Relaxed surfaces of ScInO (R-3m)

Miller indices refer to the conventional cell with roughly a = 3.5 Å, c = 30.5 Å. A slab's termination, or an adsorbate's site, needn't be the most stable one. Unless it was free, the lattice is the bulk crystal's, which may come from another functional.

A (10-14) slab (10 In, 10 O and 10 Sc atoms), relaxed in r2SCAN:
30
Lattice="3.4581 0 0 0 10.9645 0 0 0 27.6199" pbc="T T F"
O 0 5.307 7.535
In 1.729 0.707 8.125
Sc 1.729 6.126 8.186
In 0 9.137 8.237
Sc 0 3.405 8.404
O 1.729 4.173 9.131
O 1.729 6.551 10.212
In 1.729 10.1 10.872
Sc 0 7.41 10.961
In 0 1.751 11.127
Sc 1.729 4.527 11.149
O 0 5.358 11.851
O 0 7.717 13.003
In 0 0.329 13.689
Sc 1.729 8.554 13.73
In 1.729 2.943 13.931
Sc 0 5.682 13.89
O 1.729 6.519 14.617
O 1.729 8.878 15.769
In 1.729 1.521 16.493
Sc 0 9.71 16.471
In 0 4.136 16.748
Sc 1.729 6.827 16.659
O 0 7.685 17.408
O 0 10.064 18.489
Sc 1.729 10.831 19.216
In 1.729 5.099 19.383
Sc 0 8.11 19.434
In 0 2.565 19.495
O 1.729 8.93 20.085

A (10-14) slab with In4 beyond the crystal's formula (20 In, 16 O and 16 Sc atoms), relaxed in r2SCAN:
52
Lattice="3.4581 0 0 0 21.9289 0 0 0 28.9146" pbc="T T F"
In 0 19.775 7.811
In 1.729 0.513 7.981
O 1.729 4.546 9.517
O 1.729 15.094 9.591
Sc 1.729 2.588 10.22
Sc 0 5.293 10.202
In 0 10.608 10.173
Sc 0 15.924 10.236
In 1.729 18.802 10.191
In 1.729 8.186 10.363
Sc 1.729 13.235 10.5
In 0 21.63 10.48
O 0 3.27 11.022
O 0 14.005 11.232
O 0 5.588 12.254
O 0 16.382 12.263
In 0 19.988 12.88
Sc 1.729 6.4 13.033
In 0 9.117 13.019
Sc 1.729 17.239 12.959
In 1.729 0.839 13.061
Sc 0 3.526 13.069
Sc 0 14.388 13.24
In 1.729 11.688 13.355
O 1.729 4.328 13.836
O 1.729 15.249 13.931
O 1.729 17.644 14.983
O 1.729 6.637 15.078
In 1.729 21.205 15.559
Sc 0 18.506 15.675
Sc 0 7.439 15.845
In 0 1.848 15.896
Sc 1.729 4.565 15.882
In 1.729 10.126 15.854
In 0 12.905 16.034
Sc 1.729 15.654 15.956
O 0 5.376 16.661
O 0 16.511 16.652
O 0 18.889 17.683
O 0 7.694 17.893
In 0 11.263 18.434
Sc 1.729 19.658 18.415
In 1.729 2.779 18.551
In 0 0.356 18.742
Sc 0 5.671 18.712
Sc 1.729 8.377 18.695
In 1.729 14.091 18.723
Sc 0 16.97 18.679
O 1.729 17.799 19.323
O 1.729 6.419 19.397
In 1.729 10.451 20.934
In 0 13.118 21.103

A (10-14) slab with In2 beyond the crystal's formula (18 In, 16 O and 16 Sc atoms), relaxed in r2SCAN:
50
Lattice="3.4581 0 0 0 21.9289 0 0 0 28.9146" pbc="T T F"
In 0 19.903 7.714
O 1.729 4.361 9.531
O 1.729 15.117 9.61
In 0 10.571 10.12
Sc 0 5.155 10.203
Sc 0 15.953 10.237
In 1.729 18.873 10.177
In 0 21.691 10.222
In 1.729 8.103 10.269
Sc 1.729 2.44 10.37
Sc 1.729 13.24 10.498
O 0 3.19 11.104
O 0 13.994 11.223
O 0 5.529 12.246
O 0 16.389 12.252
In 0 19.949 12.785
In 1.729 0.669 12.949
In 0 9.092 12.921
Sc 1.729 6.369 13.005
Sc 1.729 17.27 12.972
Sc 0 3.48 13.139
Sc 0 14.392 13.229
In 1.729 11.638 13.332
O 1.729 4.305 13.872
O 1.729 15.25 13.924
O 1.729 6.66 15.042
O 1.729 17.643 14.991
In 1.729 21.256 15.582
Sc 0 18.502 15.685
Sc 0 7.485 15.776
Sc 1.729 4.596 15.91
Sc 1.729 15.623 15.943
In 0 1.872 15.993
In 1.729 10.296 15.966
In 0 12.944 16.13
O 0 5.435 16.668
O 0 16.505 16.662
O 0 18.899 17.691
O 0 7.774 17.81
Sc 1.729 19.653 18.417
Sc 1.729 8.524 18.544
In 1.729 2.861 18.645
Sc 0 5.81 18.712
In 0 11.203 18.693
In 1.729 14.02 18.738
Sc 0 16.941 18.677
In 0 0.394 18.794
O 1.729 17.777 19.304
O 1.729 6.604 19.383
In 0 12.991 21.201

A (10-14) slab with In4 beyond the crystal's formula (20 In, 16 O and 16 Sc atoms), relaxed in r2SCAN:
52
Lattice="3.4581 0 0 0 21.9289 0 0 0 27.6199" pbc="T T F"
O 0 5.438 7.503
In 1.729 11.776 8.069
In 1.729 0.886 8.192
Sc 1.729 6.231 8.205
Sc 0 3.529 8.337
In 0 9.184 8.364
In 0 20.266 8.422
O 1.729 4.291 9.106
O 1.729 6.601 10.26
O 1.729 17.278 10.347
In 0 12.823 10.564
Sc 0 18.159 10.867
In 0 1.8 10.967
Sc 0 7.412 10.995
In 1.729 10.218 10.96
In 1.729 21.146 10.977
Sc 1.729 4.537 11.128
Sc 1.729 15.449 11.249
O 0 5.365 11.857
O 0 16.182 11.979
O 0 18.631 12.926
O 0 7.739 13.019
In 0 0.351 13.557
In 0 11.343 13.565
Sc 1.729 8.583 13.738
Sc 1.729 19.495 13.66
Sc 0 5.653 13.882
Sc 0 16.671 13.96
In 1.729 2.894 14.055
In 1.729 13.886 14.063
O 1.729 6.498 14.601
O 1.729 17.535 14.694
O 1.729 19.983 15.641
O 1.729 8.872 15.762
Sc 0 20.716 16.371
Sc 0 9.7 16.492
Sc 1.729 6.824 16.625
In 0 15.02 16.643
In 0 4.018 16.66
In 1.729 12.437 16.653
Sc 1.729 18.007 16.753
In 1.729 1.413 17.056
O 0 18.887 17.273
O 0 7.635 17.36
O 0 9.945 18.514
In 1.729 15.9 19.198
In 1.729 5.053 19.256
Sc 1.729 10.707 19.283
Sc 0 8.005 19.415
In 0 13.351 19.428
In 0 2.461 19.551
O 1.729 8.798 20.117

A (10-14) slab with In6 beyond the crystal's formula (22 In, 16 O and 16 Sc atoms), relaxed in r2SCAN:
54
Lattice="3.4581 0 0 0 21.9289 0 0 0 28.9146" pbc="T T F"
In 0 8.758 7.7
In 0 19.69 7.746
In 1.729 11.47 7.988
O 1.729 15.499 9.536
O 1.729 4.258 9.554
Sc 0 5.069 10.214
In 1.729 7.91 10.215
Sc 1.729 13.545 10.217
Sc 0 16.265 10.193
In 0 21.69 10.151
Sc 1.729 2.371 10.413
In 1.729 19.111 10.386
In 0 10.623 10.465
O 0 14.193 11.031
O 0 3.121 11.166
O 0 16.533 12.241
O 0 5.469 12.266
In 0 9.074 12.947
Sc 1.729 6.314 12.978
Sc 1.729 17.355 13.036
In 0 20.049 13.023
In 1.729 0.681 13.142
In 1.729 11.769 13.143
Sc 0 14.486 13.068
Sc 0 3.452 13.183
O 1.729 15.295 13.836
O 1.729 4.289 13.904
O 1.729 6.675 15.011
O 1.729 17.599 15.079
Sc 0 7.513 15.731
In 1.729 10.284 15.773
Sc 0 18.407 15.847
In 1.729 21.125 15.772
Sc 1.729 4.651 15.937
In 0 12.844 15.892
Sc 1.729 15.538 15.878
In 0 1.89 15.968
O 0 5.496 16.649
O 0 16.36 16.673
O 0 7.844 17.749
O 0 18.7 17.884
In 0 0.342 18.45
Sc 1.729 8.593 18.501
In 1.729 13.783 18.529
In 1.729 3.054 18.699
Sc 0 5.896 18.701
Sc 0 16.629 18.721
Sc 1.729 19.349 18.697
In 0 11.203 18.764
O 1.729 6.706 19.361
O 1.729 17.394 19.378
In 1.729 21.423 20.927
In 0 2.207 21.214
In 0 13.204 21.168

A (10-14) slab with In4 beyond the crystal's formula (12 In, 8 O and 8 Sc atoms), relaxed in r2SCAN:
28
Lattice="3.4581 0 0 0 10.9645 0 0 0 28.9146" pbc="T T F"
In 0 8.713 7.79
In 1.729 0.433 8.001
O 1.729 4.444 9.526
Sc 0 5.206 10.192
Sc 1.729 2.505 10.254
In 1.729 8.011 10.31
In 0 10.658 10.541
O 0 3.191 11.065
O 0 5.518 12.256
Sc 1.729 6.337 13.006
In 0 9.075 13.023
Sc 0 3.496 13.102
In 1.729 0.823 13.216
O 1.729 4.312 13.863
O 1.729 6.652 15.051
In 1.729 10.142 15.699
Sc 0 7.468 15.813
In 0 1.889 15.892
Sc 1.729 4.628 15.909
O 0 5.446 16.658
O 0 7.773 17.849
In 0 0.307 18.374
In 1.729 2.953 18.605
Sc 0 5.759 18.723
Sc 1.729 8.46 18.66
O 1.729 6.52 19.389
In 1.729 10.532 20.913
In 0 2.251 21.125
